Relaxed surfaces of Sc3Ag4Al4 (Immm)

Miller indices refer to the conventional cell with roughly a = 13.9 Å, b = 7.0 Å, c = 4.1 Å. A slab's termination, or an adsorbate's site, needn't be the most stable one. Unless it was free, the lattice is the bulk crystal's, which may come from another functional.

A (121) slab (16 Ag, 16 Al and 12 Sc atoms, net moment 1.3 μB), relaxed in r2SCAN with the first 22 atoms held:
44
Lattice="8.0382 0 0 -2.6225 9.6573 0 0 0 24.4678" pbc="T T F"
Ag 0.595 6.816 10.13
Al 1.181 9.364 10.294
Al -0.03 0.887 10.527
Sc -0.299 3.846 10.574
Ag 5.568 1.594 10.726
Sc 3.813 7.888 10.894
Ag 4.68 4.525 11.061
Sc 2.509 2.272 11.213
Al 2.24 5.232 11.26
Al -1.594 6.412 11.493
Ag -1.007 8.96 11.657
Ag 4.322 0.218 12.811
Al 4.909 2.766 12.975
Al 1.075 3.946 13.207
Sc 0.806 6.906 13.254
Ag 6.673 4.653 13.407
Sc 7.54 1.29 13.574
Ag 5.785 7.584 13.741
Sc 3.614 5.331 13.894
Al 3.345 8.291 13.941
Al -0.489 9.471 14.174
Ag 2.72 2.362 14.337
Ag -0.443 3.851 7.627
Al 0.121 6.325 7.59
Al 4.297 7.556 7.86
Ag 1.865 8.168 8.05
Sc 6.545 0.731 8.067
Ag 3.599 1.434 8.356
Al 1.152 2.112 8.505
Sc 2.676 4.855 8.501
Sc -1.238 8.824 8.639
Al 5.278 3.318 8.699
Ag 5.886 5.891 8.879
Ag 5.467 3.287 15.589
Sc 4.553 0.354 15.829
Al 6.075 5.86 15.769
Sc 0.639 4.323 15.967
Al 2.162 7.066 15.963
Ag -0.284 7.744 16.112
Ag 1.45 1.01 16.418
Sc 4.808 8.447 16.401
Al 7.056 1.622 16.608
Ag 3.758 5.327 16.84
Al 3.194 2.853 16.878

A (011) slab (24 Ag, 24 Al and 18 Sc atoms, net moment 1.9 μB), relaxed in r2SCAN:
66
Lattice="8.3247 0 0 0 13.7531 0 0 0 25.8039" pbc="T T F"
Sc 7.945 1.648 7.828
Sc 7.945 12.105 7.828
Ag 3.231 2.196 8.282
Ag 3.231 11.558 8.282
Al 1.971 0 8.358
Ag 7.448 4.558 8.441
Ag 7.448 9.196 8.441
Al 6.772 6.877 8.979
Al 5.473 3.035 9.084
Al 1.302 3.705 9.101
Al 1.302 10.048 9.101
Al 5.473 10.718 9.084
Sc 5.259 0 9.435
Sc 1.281 6.877 9.719
Al 4.318 6.877 10.041
Al 8.322 0 10.115
Ag 3.455 4.491 10.247
Ag 3.455 9.262 10.247
Ag 7.657 2.401 10.574
Ag 7.657 11.352 10.574
Sc 2.239 1.621 11.032
Sc 2.239 12.133 11.032
Sc 6.285 5.149 11.186
Sc 6.285 8.604 11.186
Ag 5.111 2.383 11.684
Ag 5.111 11.37 11.684
Ag 0.957 4.472 11.77
Ag 0.957 9.281 11.77
Al 4.405 0 12.259
Al 0.126 6.877 12.311
Al 3.275 3.832 12.768
Sc 3.128 6.877 12.778
Al 3.275 9.921 12.768
Sc 7.437 0 13.025
Al 7.289 3.044 13.036
Al 7.289 10.709 13.036
Al 2.113 0 13.493
Al 6.159 6.877 13.545
Ag 1.282 2.405 14.034
Ag 1.282 11.348 14.034
Ag 5.453 4.493 14.119
Ag 5.453 9.26 14.119
Sc 4.279 1.727 14.618
Sc 4.279 12.026 14.618
Sc 0 5.256 14.772
Sc 0 8.497 14.772
Ag 2.907 4.475 15.23
Ag 2.907 9.278 15.23
Ag 7.109 2.385 15.557
Ag 7.109 11.368 15.557
Al 2.242 6.877 15.689
Al 6.246 0 15.763
Sc 0.958 0 16.085
Sc 5.305 6.877 16.369
Al 0.938 3.171 16.703
Al 5.091 3.842 16.72
Al 5.091 9.911 16.72
Al 0.938 10.582 16.703
Al 3.792 0 16.824
Ag 3.116 2.319 17.363
Al 0.269 6.877 17.445
Ag 3.116 11.434 17.363
Ag 7.333 4.681 17.522
Ag 7.333 9.072 17.522
Sc 2.619 5.228 17.976
Sc 2.619 8.525 17.976

A (110) slab (16 Ag, 16 Al and 12 Sc atoms), relaxed in r2SCAN:
44
Lattice="8.0382 0 0 -2.21 8.1347 0 0 0 27.6281" pbc="T T F"
Ag 0.688 1.744 7.73
Ag -0.88 7.036 7.671
Sc 4.264 7.729 8.136
Al 1.487 6.975 8.809
Al 2.776 2.927 8.889
Al 6.871 2.029 9.521
Al 5.845 5.802 9.525
Ag 3.302 5.333 9.665
Ag 4.437 1.143 9.765
Sc 1.43 0.398 10.042
Sc 0.433 4.472 10.019
Sc 4.476 7.78 11.419
Ag 2.516 2.854 11.477
Sc 5.551 3.679 11.508
Ag 1.375 6.929 11.488
Al 0.05 2.248 11.835
Al -1.049 6.219 11.843
Al 3.127 5.221 12.315
Al 4.187 1.131 12.421
Ag 6.402 1.717 13.665
Ag 5.27 5.821 13.677
Sc 1.519 0.421 13.802
Sc 0.582 4.518 13.826
Ag 3.737 3.222 13.963
Ag 2.659 7.252 13.951
Al 5.952 3.808 15.207
Al 4.802 7.852 15.313
Al 2.051 2.69 15.793
Al 0.939 6.854 15.785
Sc 4.588 1.259 16.12
Ag -1.484 6.143 16.14
Ag -0.415 2.084 16.151
Sc 3.453 5.293 16.209
Sc 1.668 0.466 17.61
Sc 0.67 4.541 17.586
Ag 5.702 3.795 17.863
Ag 4.627 7.74 17.963
Al 3.268 2.909 18.107
Al 2.084 7.271 18.103
Al 7.363 2.011 18.739
Al -1.596 6.098 18.819
Sc 3.665 5.344 19.492
Ag 1.413 3.195 19.898
Ag 0.771 6.037 19.957
